Relaxed structures: Fm-3m Al(111) on R-3c Ga2O3(0001)

3 cells of Al(111) on 1 of Ga2O3(0001), with [11-2] along [1-210]; the film is strained by +2.3% and +2.3% in the plane and −1.7% along its normal. The learned potential PET-MAD placed the film on the substrate, for up to three pairs of terminations. DFT then relaxed up to 6 Å on each side of the interface, with the rest of the substrate held and the rest of the film rigid, and the same atoms of each slab alone.

The interface (18 Al, 16 Ga and 24 O atoms), relaxed in r2SCAN+rVV10:
58
Lattice="4.9855 0 0 -2.4927 4.3175 0 0 0 44.8" pbc="T T F"
Ga 0 2.878 7.232
O 1.554 0.06 7.367
O 4.155 1.317 7.368
O 1.766 2.94 7.366
Ga 2.492 1.438 8.256
Ga 4.985 0 8.609
O 3.268 0.106 9.606
O 0.952 1.434 9.607
O 3.258 2.776 9.606
Ga -0.001 2.879 10.463
Ga 2.493 1.44 11.025
O -0.756 1.568 11.856
O 1.513 2.878 11.856
O -0.756 4.188 11.856
Ga 0 0 12.681
Ga 0 2.878 13.269
O 3.473 0 14.093
O 0.756 1.31 14.093
O -1.736 3.008 14.093
Ga 2.493 1.439 14.918
Ga 0 0 15.506
O 1.736 0.129 16.33
O 4.005 1.439 16.33
O 1.736 2.749 16.33
Ga 0 2.878 17.154
Ga 2.493 1.439 17.743
O 0.76 1.568 18.573
O -1.516 2.876 18.573
O 0.753 4.191 18.569
Ga 4.982 0.001 19.387
Ga -0.004 2.878 19.983
O -0.75 1.304 20.802
O 1.728 3.022 20.804
O -0.981 4.31 20.81
Ga 2.492 1.447 21.543
Ga 2.489 4.314 22.26
O 0.978 1.433 23.047
O 3.232 2.723 23.049
O 3.263 0.149 23.106
Ga 0.003 2.906 24.124
Al 2.447 1.449 24.189
Al -0.838 4.189 26.314
Al 1.711 2.762 26.351
Al 0.834 1.35 28.519
Al 3.357 2.753 28.547
Al 0.845 4.235 28.498
Al 2.511 1.321 30.831
Al 0.018 2.761 30.831
Al 2.511 4.2 30.831
Al 4.172 1.321 33.089
Al 1.68 2.761 33.089
Al -0.813 4.2 33.089
Al 0.853 1.318 35.343
Al 3.346 2.757 35.343
Al 0.853 4.196 35.343
Al 2.516 1.312 37.629
Al 0.023 2.751 37.629
Al 2.516 4.191 37.629

The slab of R-3c Ga2O3(0001) alone (16 Ga and 24 O atoms), relaxed in r2SCAN+rVV10:
40
Lattice="4.9855 0 0 -2.4927 4.3175 0 0 0 30.24" pbc="T T F"
Ga 0 2.878 7.147
O 1.554 0.06 7.282
O 4.155 1.317 7.282
O 1.766 2.94 7.281
Ga 2.492 1.438 8.171
Ga 4.985 0 8.524
O 3.268 0.106 9.521
O 0.952 1.434 9.522
O 3.258 2.776 9.52
Ga -0.001 2.879 10.377
Ga 2.493 1.44 10.94
O -0.756 1.568 11.771
O 1.513 2.878 11.771
O -0.756 4.188 11.771
Ga 0 0 12.595
Ga 0 2.878 13.184
O 3.473 0 14.008
O 0.756 1.31 14.008
O -1.736 3.008 14.008
Ga 2.493 1.439 14.832
Ga 0 0 15.421
O 1.736 0.129 16.245
O 4.005 1.439 16.245
O 1.736 2.749 16.245
Ga 0 2.878 17.069
Ga 2.493 1.439 17.658
O 0.752 1.562 18.477
O -1.516 2.885 18.476
O 0.764 4.188 18.476
Ga 0 0 19.314
Ga 0 2.878 19.861
O 1.544 0.003 20.729
O 4.212 1.335 20.729
O 1.724 2.979 20.729
Ga 2.494 1.439 21.724
Ga 0.001 0 22.078
O 3.325 0.123 22.963
O 0.938 1.378 22.963
O 3.218 2.817 22.963
Ga 0.001 2.879 23.056

The strained slab of Fm-3m Al(111) alone (18 Al atoms), relaxed in r2SCAN+rVV10:
18
Lattice="4.9855 0 0 -2.4927 4.3175 0 0 0 25.6" pbc="T T F"
Al 4.168 1.379 7.098
Al 1.675 2.819 7.098
Al -0.817 4.258 7.098
Al 0.833 1.361 9.395
Al 3.325 2.801 9.395
Al 0.833 4.24 9.395
Al 2.491 1.355 11.671
Al -0.001 2.794 11.671
Al 2.491 4.233 11.671
Al 4.153 1.355 13.929
Al 1.66 2.794 13.929
Al -0.832 4.233 13.929
Al 0.834 1.351 16.183
Al 3.327 2.79 16.183
Al 0.834 4.229 16.183
Al 2.497 1.345 18.469
Al 0.004 2.784 18.469
Al 2.497 4.224 18.469
